Relaxed structures from a DFT study of an adlayer of CH2CHCH2 on Ni/Si-terminated NiSi(111)

They can include metastable forms and reference structures, such as a clean host or a free molecule. Learned potentials proposed many of the starting structures, and made any amorphous part.

A slab (C24H40Ni42Si48), relaxed in rev-vdW-DF2 with the first 51 atoms held:
154
Lattice="12.2077 0 0 -3.6401 9.4845 0 0 0 27.5" pbc="T T F"
Si 10.925 0.632 6
Si 5.643 3.794 6
Si 0.36 6.955 6
Ni 10.224 2.833 6.214
Ni 4.942 5.995 6.214
Ni -0.341 9.156 6.214
Si 5.426 0.475 6.349
Si 0.144 3.637 6.349
Si 7.069 6.798 6.349
Si 1.746 1.488 6.425
Si 8.671 4.65 6.425
Si 3.389 7.811 6.425
Ni 3.874 2.291 6.56
Ni -1.409 5.453 6.56
Ni 5.516 8.614 6.56
Si 8.455 1.331 6.774
Si 3.172 4.492 6.774
Si -2.11 7.654 6.774
Ni 6.365 2.25 7.511
Ni 1.083 5.412 7.511
Ni 8.008 8.573 7.511
Ni -0.119 1.743 7.78
Ni 6.806 4.905 7.78
Ni 1.523 8.066 7.78
Si 9.998 2.662 8.517
Si 4.716 5.824 8.517
Si -0.567 8.985 8.517
Ni 2.372 1.702 8.731
Ni 9.297 4.863 8.731
Ni 4.015 8.025 8.731
Si 6.102 0.357 8.942
Si 4.499 2.505 8.866
Si 0.82 3.518 8.942
Si -0.783 5.667 8.866
Si 7.745 6.68 8.942
Si 6.142 8.828 8.866
Ni 8.229 1.16 9.077
Ni 2.947 4.321 9.077
Ni -2.336 7.483 9.077
Si 0.603 0.2 9.291
Si 7.528 3.361 9.291
Si 2.246 6.522 9.291
Ni 10.721 1.119 10.028
Ni 5.438 4.28 10.028
Ni 0.156 7.441 10.028
Ni 4.236 0.612 10.296
Ni -1.046 3.773 10.296
Ni 5.879 6.934 10.296
Si 2.147 1.531 11.033
Si 9.072 4.692 11.033
Si 3.789 7.854 11.033
Ni 6.743 0.589 11.307
Si -0.086 5.539 11.348
Si 6.837 8.712 11.343
Si 8.882 1.389 11.414
Si 5.267 2.388 11.387
Ni 1.457 3.731 11.363
Ni 8.328 6.896 11.367
Si 3.606 4.504 11.459
Si -1.72 7.651 11.459
Ni 7.382 3.187 11.63
Ni 2.087 6.338 11.563
Ni -3.214 9.483 11.557
Si 1.338 8.543 11.677
Si -0.32 2.208 11.845
Si 6.55 5.391 11.868
Ni 9.799 3.154 12.595
Ni -0.842 9.438 12.647
Ni 3.428 2.475 12.708
Ni -1.996 5.683 12.739
Ni 4.443 6.287 12.715
Ni 4.964 8.903 12.685
Ni 0.551 5.707 13.47
Ni 7.411 8.896 13.499
Ni 5.868 2.437 13.594
Si 6.622 0.038 13.653
Si 1.149 3.445 13.715
Si 8.118 6.665 13.834
Ni 1.11 8.22 13.829
Si 0.889 0.39 13.938
Si 9.565 1.148 13.866
Si 8.038 3.942 13.866
Si -0.946 7.361 13.913
Si 4.38 4.207 13.957
Si 2.594 6.587 14.023
Ni -0.611 2.033 14.13
Ni 6.298 5.271 14.186
Si 4.182 0.895 14.291
Si -1.035 4.327 14.419
Si 5.739 7.546 14.395
C 6.991 1.24 15.126
C 8.44 1.623 15.32
H 6.368 2.19 15.266
C 2.11 3.345 15.334
H 2.444 2.312 15.394
C 8.517 3.12 15.528
C 3.246 4.305 15.505
C 9.012 6.766 15.514
C -1.95 7.614 15.507
C -2.296 9.078 15.621
C 2.761 5.734 15.734
H 9.531 3.433 15.779
H 9.247 5.734 15.788
H 2.194 0.13 16.042
H 6.591 0.654 15.972
H 11.134 0.661 16.163
H 8.837 1.099 16.2
C 11.411 1.719 16.227
H 1.387 3.467 16.151
H 1.779 5.738 16.228
H -0.204 5.768 16.246
H 0.86 7.82 16.207
C 5.181 7.959 16.215
H 4.184 8.428 16.173
C 4.231 1.158 16.267
H 6.041 3.809 16.257
C -0.787 4.838 16.316
C 6.076 4.909 16.269
H 8.29 7.128 16.265
H -3.135 9.19 16.317
H 4.766 2.113 16.392
H 7.871 3.416 16.358
H 3.845 3.974 16.369
H 3.434 6.306 16.38
H -1.311 7.352 16.363
H 5.073 5.238 16.538
H 3.226 1.401 16.646
H 10.509 2.228 16.579
H -0.063 4.055 16.582
H 5.018 6.952 16.615
H 1.229 1.476 17.114
C 1.213 8.319 17.118
C 4.81 0.164 17.231
C 0.227 1.864 17.292
H 8.035 5.132 17.293
H 7.083 8.379 17.285
C 6.02 8.633 17.254
C 6.969 5.331 17.373
C -1.698 4.921 17.492
H 9.814 4.092 17.65
H 1.626 7.691 17.91
H 5.189 0.613 18.16
C 5.53 9.426 18.215
H 8.106 0.198 18.257
C -1.649 5.874 18.432
H -0.953 6.715 18.374
C 0.006 2.353 18.526
C 6.549 5.886 18.521
H 5.497 6.119 18.707
H -0.962 2.753 18.832
H 9.816 0.359 18.988
H 0.8 2.364 19.275
H 9.905 5.837 19.305
H 7.251 6.139 19.318

A slab (C24H40Ni42Si48), relaxed in rev-vdW-DF2 with the first 51 atoms held:
154
Lattice="12.2077 0 0 -3.6401 9.4845 0 0 0 27.5" pbc="T T F"
Si 10.925 0.632 6
Si 5.643 3.794 6
Si 0.36 6.955 6
Ni 10.224 2.833 6.214
Ni 4.942 5.995 6.214
Ni -0.341 9.156 6.214
Si 5.426 0.475 6.349
Si 0.144 3.637 6.349
Si 7.069 6.798 6.349
Si 1.746 1.488 6.425
Si 8.671 4.65 6.425
Si 3.389 7.811 6.425
Ni 3.874 2.291 6.56
Ni -1.409 5.453 6.56
Ni 5.516 8.614 6.56
Si 8.455 1.331 6.774
Si 3.172 4.492 6.774
Si -2.11 7.654 6.774
Ni 6.365 2.25 7.511
Ni 1.083 5.412 7.511
Ni 8.008 8.573 7.511
Ni -0.119 1.743 7.78
Ni 6.806 4.905 7.78
Ni 1.523 8.066 7.78
Si 9.998 2.662 8.517
Si 4.716 5.824 8.517
Si -0.567 8.985 8.517
Ni 2.372 1.702 8.731
Ni 9.297 4.863 8.731
Ni 4.015 8.025 8.731
Si 6.102 0.357 8.942
Si 4.499 2.505 8.866
Si 0.82 3.518 8.942
Si -0.783 5.667 8.866
Si 7.745 6.68 8.942
Si 6.142 8.828 8.866
Ni 8.229 1.16 9.077
Ni 2.947 4.321 9.077
Ni -2.336 7.483 9.077
Si 0.603 0.2 9.291
Si 7.528 3.361 9.291
Si 2.246 6.522 9.291
Ni 10.721 1.119 10.028
Ni 5.438 4.28 10.028
Ni 0.156 7.441 10.028
Ni 4.236 0.612 10.296
Ni -1.046 3.773 10.296
Ni 5.879 6.934 10.296
Si 2.147 1.531 11.033
Si 9.072 4.692 11.033
Si 3.789 7.854 11.033
Ni 6.745 0.591 11.297
Si -0.078 5.538 11.346
Si 6.834 8.713 11.342
Si 8.884 1.391 11.418
Si 5.261 2.388 11.395
Ni 1.457 3.731 11.371
Ni 8.327 6.894 11.372
Si 3.608 4.508 11.462
Si -1.72 7.645 11.457
Ni 7.377 3.185 11.63
Ni 2.09 6.341 11.565
Ni -3.215 9.478 11.554
Si 1.345 8.543 11.665
Si -0.322 2.209 11.846
Si 6.542 5.389 11.87
Ni 9.797 3.157 12.602
Ni -0.837 9.434 12.634
Ni 3.415 2.488 12.717
Ni -1.979 5.677 12.73
Ni 4.433 6.289 12.73
Ni 4.959 8.905 12.686
Ni 0.562 5.691 13.471
Ni 7.407 8.894 13.493
Si 6.618 0.045 13.645
Ni 5.855 2.449 13.61
Si 1.177 3.427 13.745
Si 8.102 6.657 13.818
Ni 1.117 8.213 13.807
Si 0.889 0.398 13.907
Si 9.566 1.148 13.872
Si 8.018 3.929 13.865
Si -0.933 7.356 13.907
Si 4.363 4.215 13.982
Ni -0.61 2.038 14.131
Si 2.59 6.583 14.055
Ni 6.289 5.267 14.189
Si 4.181 0.897 14.265
Si -1.021 4.321 14.42
Si 5.736 7.547 14.397
C 6.989 1.237 15.129
C 8.439 1.623 15.326
H 6.355 2.178 15.288
C 2.119 3.344 15.383
H 2.476 2.318 15.462
C 8.51 3.12 15.529
C 3.246 4.316 15.547
C 9.015 6.737 15.486
C -1.964 7.608 15.486
C -2.351 9.063 15.586
H 9.267 5.705 15.743
H 9.522 3.442 15.776
C 2.766 5.751 15.775
H 2.099 0.142 16.044
H 6.602 0.628 15.96
H 11.11 0.689 16.166
C 4.213 0.941 16.25
H 8.835 1.102 16.21
C 11.409 1.741 16.23
H 1.392 3.464 16.195
H -0.192 5.781 16.231
H 8.293 7.075 16.248
C 5.215 7.969 16.226
H 4.232 8.466 16.207
H -3.223 9.156 16.243
H 6.023 3.81 16.265
C -0.776 4.853 16.314
C 6.079 4.909 16.273
H 1.788 5.776 16.281
H 7.863 3.415 16.359
H 3.86 3.981 16.4
H 3.452 6.326 16.406
H -1.338 7.358 16.356
H 5.083 5.256 16.546
H 0.505 8.225 16.509
H 3.226 1.237 16.631
H 4.874 1.759 16.576
H 10.516 2.267 16.582
H -0.052 4.073 16.587
H 5.031 6.967 16.631
C 0.97 9.136 16.904
H 1.21 1.431 17.13
H 7.16 8.332 17.232
C 6.104 8.616 17.24
C 0.224 1.861 17.297
H 8.048 5.122 17.285
C 6.983 5.322 17.372
C -1.683 4.953 17.493
H 9.816 4.135 17.655
C 1.83 9.023 17.923
C 5.679 9.418 18.223
H 8.269 0.225 18.311
H 5.953 0.418 18.36
C -1.616 5.909 18.428
H -0.903 6.736 18.367
H 2.071 8.054 18.364
C 0.017 2.373 18.524
C 6.572 5.873 18.526
H 5.522 6.108 18.72
H -0.935 2.814 18.822
H 10.011 0.327 18.969
H 0.809 2.359 19.276
H 9.942 5.888 19.304
H 7.28 6.121 19.32

A slab (Ni42Si48), relaxed in rev-vdW-DF2 with the first 51 atoms held:
90
Lattice="12.2077 0 0 -3.6401 9.4845 0 0 0 27.5" pbc="T T F"
Si 10.925 0.632 6
Si 5.643 3.794 6
Si 0.36 6.955 6
Ni 10.224 2.833 6.214
Ni 4.942 5.995 6.214
Ni -0.341 9.156 6.214
Si 5.426 0.475 6.349
Si 0.144 3.637 6.349
Si 7.069 6.798 6.349
Si 1.746 1.488 6.425
Si 8.671 4.65 6.425
Si 3.389 7.811 6.425
Ni 3.874 2.291 6.56
Ni -1.409 5.453 6.56
Ni 5.516 8.614 6.56
Si 8.455 1.331 6.774
Si 3.172 4.492 6.774
Si -2.11 7.654 6.774
Ni 6.365 2.25 7.511
Ni 1.083 5.412 7.511
Ni 8.008 8.573 7.511
Ni -0.119 1.743 7.78
Ni 6.806 4.905 7.78
Ni 1.523 8.066 7.78
Si 9.998 2.662 8.517
Si 4.716 5.824 8.517
Si -0.567 8.985 8.517
Ni 2.372 1.702 8.731
Ni 9.297 4.863 8.731
Ni 4.015 8.025 8.731
Si 6.102 0.357 8.942
Si 4.499 2.505 8.866
Si 0.82 3.518 8.942
Si -0.783 5.667 8.866
Si 7.745 6.68 8.942
Si 6.142 8.828 8.866
Ni 8.229 1.16 9.077
Ni 2.947 4.321 9.077
Ni -2.336 7.483 9.077
Si 0.603 0.2 9.291
Si 7.528 3.361 9.291
Si 2.246 6.522 9.291
Ni 10.721 1.119 10.028
Ni 5.438 4.28 10.028
Ni 0.156 7.441 10.028
Ni 4.236 0.612 10.296
Ni -1.046 3.773 10.296
Ni 5.879 6.934 10.296
Si 2.147 1.531 11.033
Si 9.072 4.692 11.033
Si 3.789 7.854 11.033
Ni 6.724 0.555 11.226
Ni 1.441 3.716 11.226
Ni 8.367 6.878 11.226
Si 8.86 1.343 11.413
Si 3.578 4.505 11.414
Si -1.705 7.666 11.414
Si 5.171 2.365 11.49
Si -0.112 5.526 11.49
Si 6.814 8.688 11.49
Ni 0.381 0.004 11.572
Ni 7.306 3.166 11.573
Ni 2.023 6.327 11.573
Si -0.318 2.225 11.794
Si 6.607 5.386 11.794
Si 1.324 8.548 11.794
Ni 9.763 3.138 12.544
Ni 4.48 6.3 12.544
Ni -0.803 9.462 12.545
Ni 3.284 2.616 12.858
Ni -1.998 5.778 12.858
Ni 4.926 8.939 12.857
Si 6.553 0.295 13.633
Si 1.271 3.457 13.632
Si 8.196 6.618 13.632
Ni 5.717 2.53 13.718
Ni 0.435 5.692 13.718
Ni 7.36 8.853 13.718
Si 0.927 0.045 13.935
Si 7.853 3.205 13.936
Si 2.571 6.368 13.935
Si 9.494 1.245 14.03
Ni -0.502 1.869 13.987
Si 4.212 4.407 14.03
Ni 6.424 5.03 13.986
Si -1.071 7.568 14.03
Ni 1.141 8.191 13.986
Si 4.198 0.91 14.233
Si -1.085 4.072 14.233
Si 5.841 7.233 14.233
